Relaxed structures from a DFT study of HCOO adsorbed on Mo(110) precovered with 8.9 Cl per nm²

They can include metastable forms and reference structures, such as a clean host or a free molecule. Learned potentials proposed many of the starting structures, and made any amorphous part.

A slab (CCl10HMo64O2), relaxed in rev-vdW-DF2 with the first 32 atoms held:
78
Lattice="10.9074 0 0 -3.6358 10.2836 0 0 0 22.5" pbc="T T F"
Mo 0 0 6
Mo 2.727 0 6
Mo 5.454 0 6
Mo 8.181 0 6
Mo -0.909 2.571 6
Mo 1.818 2.571 6
Mo 4.545 2.571 6
Mo 7.272 2.571 6
Mo -1.818 5.142 6
Mo 0.909 5.142 6
Mo 3.636 5.142 6
Mo 6.363 5.142 6
Mo -2.727 7.713 6
Mo 0 7.713 6
Mo 2.727 7.713 6
Mo 5.454 7.713 6
Mo 0.909 1.285 8.226
Mo 3.636 1.285 8.226
Mo 6.363 1.285 8.226
Mo 9.089 1.285 8.226
Mo 0 3.856 8.226
Mo 2.727 3.856 8.226
Mo 5.454 3.856 8.226
Mo 8.181 3.856 8.226
Mo -0.909 6.427 8.226
Mo 1.818 6.427 8.226
Mo 4.545 6.427 8.226
Mo 7.272 6.427 8.226
Mo -1.818 8.998 8.226
Mo 0.909 8.998 8.226
Mo 3.636 8.998 8.226
Mo 6.363 8.998 8.226
Mo 2.725 0.01 10.348
Mo 6.374 5.131 10.349
Mo 4.546 2.579 10.433
Mo -2.72 7.713 10.415
Mo 5.472 7.692 10.426
Mo 5.443 0.008 10.497
Mo 8.17 0.001 10.507
Mo -0.906 2.568 10.528
Mo 1.82 2.577 10.465
Mo 7.263 2.557 10.461
Mo 0.918 5.142 10.537
Mo 3.646 5.143 10.498
Mo -1.81 5.156 10.45
Mo -0.013 7.732 10.482
Mo 2.708 7.726 10.527
Mo 7.261 10.264 10.464
Mo 3.543 1.158 12.53
Mo 5.579 3.965 12.523
Mo 7.142 6.314 12.508
Mo -1.66 9.143 12.507
Mo 1.816 6.44 12.625
Mo 3.763 8.895 12.615
Mo 0.855 1.329 12.696
Mo 6.275 1.305 12.728
Mo 9.075 1.262 12.652
Mo 8.22 3.834 12.656
Mo -0.015 3.871 12.655
Mo -0.991 6.474 12.719
Mo 4.492 6.49 12.745
Mo 6.416 8.984 12.659
Mo 2.791 3.752 12.778
Mo 0.964 8.969 12.901
O 3.038 5.497 14.127
Cl -2.734 7.735 14.297
Cl 4.548 2.606 14.367
Cl 10.299 0.262 14.615
Cl 7.794 2.214 14.593
Cl 1.254 2.94 14.615
Cl -1.351 4.757 14.613
Cl 5.928 5.562 14.604
Cl 2.681 9.722 14.646
Cl -0.585 10.102 14.618
Cl 0.608 7.175 14.686
C 3.102 5.697 15.505
H 3.21 6.774 15.737
O 3.074 4.799 16.294

A slab (CCl10HMo64O2), relaxed in rev-vdW-DF2 with the first 32 atoms held:
78
Lattice="10.9074 0 0 -3.6358 10.2836 0 0 0 22.5" pbc="T T F"
Mo 0 0 6
Mo 2.727 0 6
Mo 5.454 0 6
Mo 8.181 0 6
Mo -0.909 2.571 6
Mo 1.818 2.571 6
Mo 4.545 2.571 6
Mo 7.272 2.571 6
Mo -1.818 5.142 6
Mo 0.909 5.142 6
Mo 3.636 5.142 6
Mo 6.363 5.142 6
Mo -2.727 7.713 6
Mo 0 7.713 6
Mo 2.727 7.713 6
Mo 5.454 7.713 6
Mo 0.909 1.285 8.226
Mo 3.636 1.285 8.226
Mo 6.363 1.285 8.226
Mo 9.089 1.285 8.226
Mo 0 3.856 8.226
Mo 2.727 3.856 8.226
Mo 5.454 3.856 8.226
Mo 8.181 3.856 8.226
Mo -0.909 6.427 8.226
Mo 1.818 6.427 8.226
Mo 4.545 6.427 8.226
Mo 7.272 6.427 8.226
Mo -1.818 8.998 8.226
Mo 0.909 8.998 8.226
Mo 3.636 8.998 8.226
Mo 6.363 8.998 8.226
Mo 2.718 0.004 10.343
Mo 4.537 2.572 10.425
Mo 7.266 2.577 10.446
Mo 6.356 5.148 10.35
Mo 9.08 5.163 10.403
Mo -0.018 7.699 10.445
Mo 8.177 7.718 10.422
Mo 8.18 0.003 10.538
Mo -0.88 2.545 10.515
Mo 1.823 2.564 10.493
Mo 0.928 5.14 10.514
Mo 3.632 5.141 10.507
Mo 2.759 7.697 10.517
Mo 5.459 7.713 10.496
Mo -3.63 10.278 10.518
Mo 1.817 10.282 10.469
Mo 3.509 1.219 12.52
Mo 5.507 3.959 12.494
Mo 7.22 6.256 12.532
Mo -1.69 9.168 12.53
Mo 8.223 3.816 12.599
Mo -0.113 3.931 12.566
Mo 0.966 8.992 12.574
Mo 9.062 1.3 12.651
Mo 1.769 6.449 12.662
Mo -0.929 6.474 12.665
Mo 6.431 8.944 12.735
Mo 3.63 9.011 12.664
Mo 6.311 1.339 12.758
Mo 2.746 3.779 12.814
Mo 4.566 6.469 12.813
Mo 0.903 1.359 12.923
O 3.01 5.514 14.161
Cl 8.176 7.715 14.314
Cl 4.466 2.626 14.375
Cl 2.458 0.226 14.621
Cl 10.24 0.414 14.648
Cl 7.832 2.402 14.616
Cl 0.998 3.244 14.644
Cl 6.062 5.326 14.584
Cl 2.221 9.89 14.591
Cl 4.822 8.177 14.693
Cl 0.375 6.855 14.758
C 3.03 5.643 15.547
H 2.888 6.694 15.851
O 3.209 4.716 16.283

A slab (CCl10HMo64O2), relaxed in rev-vdW-DF2 with the first 32 atoms held:
78
Lattice="10.9074 0 0 -3.6358 10.2836 0 0 0 22.5" pbc="T T F"
Mo 0 0 6
Mo 2.727 0 6
Mo 5.454 0 6
Mo 8.181 0 6
Mo -0.909 2.571 6
Mo 1.818 2.571 6
Mo 4.545 2.571 6
Mo 7.272 2.571 6
Mo -1.818 5.142 6
Mo 0.909 5.142 6
Mo 3.636 5.142 6
Mo 6.363 5.142 6
Mo -2.727 7.713 6
Mo 0 7.713 6
Mo 2.727 7.713 6
Mo 5.454 7.713 6
Mo 0.909 1.285 8.226
Mo 3.636 1.285 8.226
Mo 6.363 1.285 8.226
Mo 9.089 1.285 8.226
Mo 0 3.856 8.226
Mo 2.727 3.856 8.226
Mo 5.454 3.856 8.226
Mo 8.181 3.856 8.226
Mo -0.909 6.427 8.226
Mo 1.818 6.427 8.226
Mo 4.545 6.427 8.226
Mo 7.272 6.427 8.226
Mo -1.818 8.998 8.226
Mo 0.909 8.998 8.226
Mo 3.636 8.998 8.226
Mo 6.363 8.998 8.226
Mo 5.455 0.004 10.342
Mo 9.084 5.138 10.338
Mo 7.279 2.57 10.435
Mo 0.895 5.153 10.43
Mo -2.714 7.713 10.43
Mo 0.004 7.713 10.422
Mo 8.183 0 10.521
Mo -0.903 2.571 10.511
Mo 1.816 2.571 10.499
Mo 4.565 2.572 10.452
Mo 3.65 5.134 10.511
Mo 6.363 5.125 10.459
Mo 2.722 7.714 10.503
Mo -3.627 10.276 10.544
Mo -0.899 10.273 10.451
Mo 5.425 7.732 10.562
Mo 6.295 1.101 12.537
Mo 8.307 4.007 12.542
Mo -0.976 6.24 12.499
Mo 1.057 9.139 12.501
Mo 0.951 1.257 12.648
Mo 3.635 1.318 12.614
Mo 2.62 3.925 12.608
Mo 7.271 6.453 12.626
Mo 5.55 3.747 12.733
Mo 1.811 6.443 12.685
Mo 4.55 6.385 12.653
Mo -1.705 8.895 12.715
Mo 6.413 8.975 12.673
Mo 9.008 1.276 12.753
Mo 0.115 3.785 12.771
Mo 3.708 8.906 13.002
O -1.232 4.789 14.165
Cl 0.08 7.583 14.319
Cl 7.334 2.572 14.353
Cl 5.921 5.478 14.545
Cl 2.301 0.311 14.565
Cl 3.842 3.094 14.566
Cl 7.754 7.995 14.605
Cl 2.1 10.063 14.636
Cl -0.175 2.185 14.677
Cl 3.233 7.035 14.693
Cl 5.26 9.868 14.711
C -1.217 4.929 15.535
H -0.18 4.961 15.926
O 8.693 5.006 16.196

A slab (Cl10Mo64), relaxed in rev-vdW-DF2 with the first 32 atoms held:
74
Lattice="10.9074 0 0 -3.6358 10.2836 0 0 0 22.5" pbc="T T F"
Mo 0 0 6
Mo 2.727 0 6
Mo 5.454 0 6
Mo 8.181 0 6
Mo -0.909 2.571 6
Mo 1.818 2.571 6
Mo 4.545 2.571 6
Mo 7.272 2.571 6
Mo -1.818 5.142 6
Mo 0.909 5.142 6
Mo 3.636 5.142 6
Mo 6.363 5.142 6
Mo -2.727 7.713 6
Mo 0 7.713 6
Mo 2.727 7.713 6
Mo 5.454 7.713 6
Mo 0.909 1.285 8.226
Mo 3.636 1.285 8.226
Mo 6.363 1.285 8.226
Mo 9.089 1.285 8.226
Mo 0 3.856 8.226
Mo 2.727 3.856 8.226
Mo 5.454 3.856 8.226
Mo 8.181 3.856 8.226
Mo -0.909 6.427 8.226
Mo 1.818 6.427 8.226
Mo 4.545 6.427 8.226
Mo 7.272 6.427 8.226
Mo -1.818 8.998 8.226
Mo 0.909 8.998 8.226
Mo 3.636 8.998 8.226
Mo 6.363 8.998 8.226
Mo 2.719 0.005 10.357
Mo 4.556 2.571 10.434
Mo 3.659 5.14 10.439
Mo 6.38 5.13 10.362
Mo -2.723 7.702 10.435
Mo 5.463 7.692 10.439
Mo 5.434 0.009 10.502
Mo 8.168 0.011 10.503
Mo -0.903 2.567 10.533
Mo 1.829 2.587 10.468
Mo 7.26 2.561 10.469
Mo -1.812 5.156 10.47
Mo 0.895 5.15 10.503
Mo -0.015 7.728 10.502
Mo 2.694 7.736 10.494
Mo 7.261 10.268 10.469
Mo 3.556 1.111 12.53
Mo 5.522 4.006 12.549
Mo -1.68 9.131 12.53
Mo 2.731 3.812 12.649
Mo 7.153 6.314 12.55
Mo 1.923 6.356 12.59
Mo 3.737 8.922 12.59
Mo 6.404 9.009 12.648
Mo 0.844 1.332 12.729
Mo 9.072 1.275 12.656
Mo 8.189 3.85 12.659
Mo 0.005 3.876 12.656
Mo 4.441 6.502 12.66
Mo 6.287 1.34 12.755
Mo -0.984 6.482 12.756
Mo 0.958 8.961 12.91
Cl 4.585 2.556 14.348
Cl -2.695 7.676 14.351
Cl 10.331 0.277 14.618
Cl 7.812 2.225 14.612
Cl 1.363 3.023 14.62
Cl -1.311 4.746 14.609
Cl 5.665 5.636 14.61
Cl 0.811 7.076 14.639
Cl 2.687 9.732 14.638
Cl -0.574 10.047 14.64
